Relaxed surfaces of MnFe4 (Fmmm)

Miller indices refer to the conventional cell with roughly a = 2.8 Å, b = 4.0 Å, c = 20.1 Å. A slab's termination, or an adsorbate's site, needn't be the most stable one. Unless it was free, the lattice is the bulk crystal's, which may come from another functional.

A (001) slab with S added as an adsorbate (Fe56Mn14S, net moment 10.4 μB), relaxed in RPBE with the first 35 atoms held:
71
Lattice="-4.1017 4.6768 0 -6.6141 -2.3384 0 0 0 32.6064" pbc="T T F"
Fe -5.783 -1.169 5.906
Fe -3.307 -1.169 5.906
Fe -9.072 1.169 5.906
Fe -6.596 1.169 5.906
Fe -4.12 1.169 5.906
Fe -1.644 1.169 5.906
Fe -4.933 3.508 5.906
Fe -7.427 0 7.933
Fe -4.951 0 7.933
Fe -2.476 0 7.933
Fe 0 0 7.933
Fe -8.24 2.338 7.933
Fe -5.764 2.338 7.933
Fe -3.289 2.338 7.933
Fe -5.783 -1.169 9.979
Fe -3.307 -1.169 9.979
Fe -9.072 1.169 9.979
Fe -6.596 1.169 9.979
Fe -4.12 1.169 9.979
Fe -1.644 1.169 9.979
Fe -4.933 3.508 9.979
Fe -7.427 0 12.026
Fe -4.951 0 12.026
Fe -2.476 0 12.026
Fe 0 0 12.026
Fe -8.24 2.338 12.026
Fe -5.764 2.338 12.026
Fe -3.289 2.338 12.026
Mn -5.783 -1.169 14.064
Mn -3.307 -1.169 14.064
Mn -9.072 1.169 14.064
Mn -6.596 1.169 14.064
Mn -4.12 1.169 14.064
Mn -1.644 1.169 14.064
Mn -4.933 3.508 14.064
Fe -7.429 0 16.042
Fe -4.954 0.001 16.041
Fe -2.477 0.001 16.045
Fe -0.001 0.001 16.044
Fe -8.241 2.34 16.042
Fe -5.766 2.341 16.043
Fe -3.291 2.339 16.043
Fe -5.786 -1.167 18.088
Fe -3.311 -1.167 18.086
Fe -9.072 1.176 18.082
Fe -6.602 1.167 18.088
Fe -4.126 1.169 18.078
Fe -1.645 1.173 18.087
Fe -4.937 3.509 18.081
Fe -6.617 -2.327 20.139
Fe -4.957 -0.004 20.142
Fe -2.479 0.003 20.134
Fe -8.25 2.344 20.15
Fe -5.785 2.327 20.127
Fe -3.293 2.347 20.108
Fe -7.427 0.009 20.156
Fe -4.118 1.194 22.137
Fe -4.976 3.499 22.138
Fe -5.799 -1.166 22.205
Fe -3.317 -1.171 22.198
Fe -9.075 1.178 22.16
Fe -6.618 1.153 22.205
Fe -1.648 1.197 22.202
Mn -3.263 2.418 24.108
Mn -4.915 0.128 24.17
Mn -4.241 4.524 24.21
Mn -2.524 0.082 24.276
Mn -8.251 2.283 24.265
Mn -5.815 2.326 24.315
Mn -7.377 -0.067 24.522
S -5.618 -1.295 25.827

A (001) slab with C added as an adsorbate (CFe56Mn14, net moment 3.8 μB), relaxed in RPBE with the first 35 atoms held:
71
Lattice="-4.1017 4.6768 0 -6.6141 -2.3384 0 0 0 32.6064" pbc="T T F"
Fe -5.783 -1.169 5.906
Fe -3.307 -1.169 5.906
Fe -9.072 1.169 5.906
Fe -6.596 1.169 5.906
Fe -4.12 1.169 5.906
Fe -1.644 1.169 5.906
Fe -4.933 3.508 5.906
Fe -7.427 0 7.933
Fe -4.951 0 7.933
Fe -2.476 0 7.933
Fe 0 0 7.933
Fe -8.24 2.338 7.933
Fe -5.764 2.338 7.933
Fe -3.289 2.338 7.933
Fe -5.783 -1.169 9.979
Fe -3.307 -1.169 9.979
Fe -9.072 1.169 9.979
Fe -6.596 1.169 9.979
Fe -4.12 1.169 9.979
Fe -1.644 1.169 9.979
Fe -4.933 3.508 9.979
Fe -7.427 0 12.026
Fe -4.951 0 12.026
Fe -2.476 0 12.026
Fe 0 0 12.026
Fe -8.24 2.338 12.026
Fe -5.764 2.338 12.026
Fe -3.289 2.338 12.026
Mn -5.783 -1.169 14.064
Mn -3.307 -1.169 14.064
Mn -9.072 1.169 14.064
Mn -6.596 1.169 14.064
Mn -4.12 1.169 14.064
Mn -1.644 1.169 14.064
Mn -4.933 3.508 14.064
Fe -7.426 -0.001 16.041
Fe -4.95 -0.001 16.041
Fe -2.475 -0.002 16.043
Fe -8.238 2.339 16.043
Fe -5.763 2.338 16.041
Fe -3.288 2.337 16.041
Fe -4.101 4.676 16.045
Fe -5.78 -1.171 18.085
Fe -9.07 1.169 18.078
Fe -6.591 1.173 18.08
Fe -4.121 1.163 18.08
Fe -1.643 1.167 18.078
Fe -7.407 3.506 18.085
Fe -4.933 3.507 18.085
Fe -7.414 0.011 20.108
Fe -4.943 -0.002 20.148
Fe -2.474 -0.008 20.138
Fe -8.237 2.343 20.138
Fe -5.769 2.337 20.148
Fe -3.298 2.324 20.108
Fe -4.1 4.675 20.135
Fe -9.096 1.131 22.114
Fe -1.615 1.204 22.114
Fe -5.79 -1.17 22.195
Fe -6.578 1.154 22.187
Fe -4.133 1.18 22.187
Fe -7.406 3.506 22.22
Fe -4.921 3.505 22.195
Mn -2.31 0.268 24.133
Mn -8.4 2.065 24.133
Mn -4.848 -0.063 24.327
Mn -7.376 0.049 24.293
Mn -10.713 2.336 24.311
Mn -3.334 2.285 24.295
Mn -5.862 2.396 24.326
C -7.406 3.505 24.761

A (001) slab with O added as an adsorbate (Fe56Mn14O, net moment 6.1 μB), relaxed in RPBE with the first 35 atoms held:
71
Lattice="-4.1017 4.6768 0 -6.6141 -2.3384 0 0 0 32.6064" pbc="T T F"
Fe -5.783 -1.169 5.906
Fe -3.307 -1.169 5.906
Fe -9.072 1.169 5.906
Fe -6.596 1.169 5.906
Fe -4.12 1.169 5.906
Fe -1.644 1.169 5.906
Fe -4.933 3.508 5.906
Fe -7.427 0 7.933
Fe -4.951 0 7.933
Fe -2.476 0 7.933
Fe 0 0 7.933
Fe -8.24 2.338 7.933
Fe -5.764 2.338 7.933
Fe -3.289 2.338 7.933
Fe -5.783 -1.169 9.979
Fe -3.307 -1.169 9.979
Fe -9.072 1.169 9.979
Fe -6.596 1.169 9.979
Fe -4.12 1.169 9.979
Fe -1.644 1.169 9.979
Fe -4.933 3.508 9.979
Fe -7.427 0 12.026
Fe -4.951 0 12.026
Fe -2.476 0 12.026
Fe 0 0 12.026
Fe -8.24 2.338 12.026
Fe -5.764 2.338 12.026
Fe -3.289 2.338 12.026
Mn -5.783 -1.169 14.064
Mn -3.307 -1.169 14.064
Mn -9.072 1.169 14.064
Mn -6.596 1.169 14.064
Mn -4.12 1.169 14.064
Mn -1.644 1.169 14.064
Mn -4.933 3.508 14.064
Fe -7.427 0.001 16.044
Fe -4.951 0.001 16.042
Fe -2.476 0 16.043
Fe -8.24 2.338 16.044
Fe -5.765 2.339 16.042
Fe -3.288 2.338 16.042
Fe -4.102 4.675 16.042
Fe -5.783 -1.169 18.082
Fe -3.304 -1.166 18.087
Fe -9.071 1.17 18.084
Fe -6.597 1.168 18.084
Fe -4.121 1.172 18.083
Fe -1.647 1.166 18.087
Fe -4.932 3.505 18.083
Fe -7.435 -0.002 20.134
Fe -4.956 -0.001 20.129
Fe -2.476 0 20.142
Fe -10.711 2.339 20.129
Fe -8.233 2.34 20.134
Fe -5.764 2.338 20.14
Fe -3.289 2.339 20.14
Fe -4.106 1.171 22.146
Fe -4.948 3.505 22.146
Fe -5.783 -1.169 22.165
Fe -3.329 -1.16 22.195
Fe -6.614 1.149 22.198
Fe -9.053 1.189 22.198
Fe -1.622 1.16 22.195
Mn -4.915 0.21 24.217
Mn -3.21 2.325 24.16
Mn -5.843 2.352 24.16
Mn -4.138 4.467 24.217
Mn -2.476 0 24.325
Mn -7.413 -0.076 24.437
Mn -8.254 2.414 24.437
O -5.783 -1.169 25.202

A (001) slab with O added as an adsorbate (Fe56Mn14O, net moment 10.4 μB), relaxed in RPBE with the first 35 atoms held:
71
Lattice="-4.1017 4.6768 0 -6.6141 -2.3384 0 0 0 32.6064" pbc="T T F"
Fe -5.783 -1.169 5.906
Fe -3.307 -1.169 5.906
Fe -9.072 1.169 5.906
Fe -6.596 1.169 5.906
Fe -4.12 1.169 5.906
Fe -1.644 1.169 5.906
Fe -4.933 3.508 5.906
Fe -7.427 0 7.933
Fe -4.951 0 7.933
Fe -2.476 0 7.933
Fe 0 0 7.933
Fe -8.24 2.338 7.933
Fe -5.764 2.338 7.933
Fe -3.289 2.338 7.933
Fe -5.783 -1.169 9.979
Fe -3.307 -1.169 9.979
Fe -9.072 1.169 9.979
Fe -6.596 1.169 9.979
Fe -4.12 1.169 9.979
Fe -1.644 1.169 9.979
Fe -4.933 3.508 9.979
Fe -7.427 0 12.026
Fe -4.951 0 12.026
Fe -2.476 0 12.026
Fe 0 0 12.026
Fe -8.24 2.338 12.026
Fe -5.764 2.338 12.026
Fe -3.289 2.338 12.026
Mn -5.783 -1.169 14.064
Mn -3.307 -1.169 14.064
Mn -9.072 1.169 14.064
Mn -6.596 1.169 14.064
Mn -4.12 1.169 14.064
Mn -1.644 1.169 14.064
Mn -4.933 3.508 14.064
Fe -7.456 0.02 16.044
Fe -4.979 0.02 16.043
Fe -2.504 0.022 16.043
Fe -0.029 0.02 16.043
Fe -8.269 2.358 16.042
Fe -5.793 2.359 16.044
Fe -3.317 2.359 16.043
Fe -5.814 -1.146 18.083
Fe -3.336 -1.146 18.083
Fe -9.1 1.193 18.08
Fe -6.627 1.192 18.089
Fe -4.152 1.19 18.082
Fe -1.673 1.194 18.087
Fe -4.964 3.529 18.087
Fe -4.992 0.017 20.137
Fe -2.504 0.028 20.133
Fe -0.032 0.024 20.133
Fe -8.266 2.372 20.128
Fe -5.798 2.358 20.148
Fe -3.32 2.361 20.126
Fe -7.459 0.028 20.152
Fe -9.083 1.212 22.149
Fe -5.819 -1.128 22.19
Fe -3.325 -1.136 22.161
Fe -6.624 1.208 22.198
Fe -4.15 1.182 22.16
Fe -1.651 1.186 22.201
Fe -4.981 3.54 22.174
Mn -3.296 2.398 24.089
Mn -5.068 0.077 24.232
Mn -8.205 2.363 24.236
Mn -4.107 4.643 24.22
Mn -7.497 0.049 24.347
Mn -2.562 0.129 24.343
Mn -5.69 2.363 24.356
O -3.874 -0.802 25.386
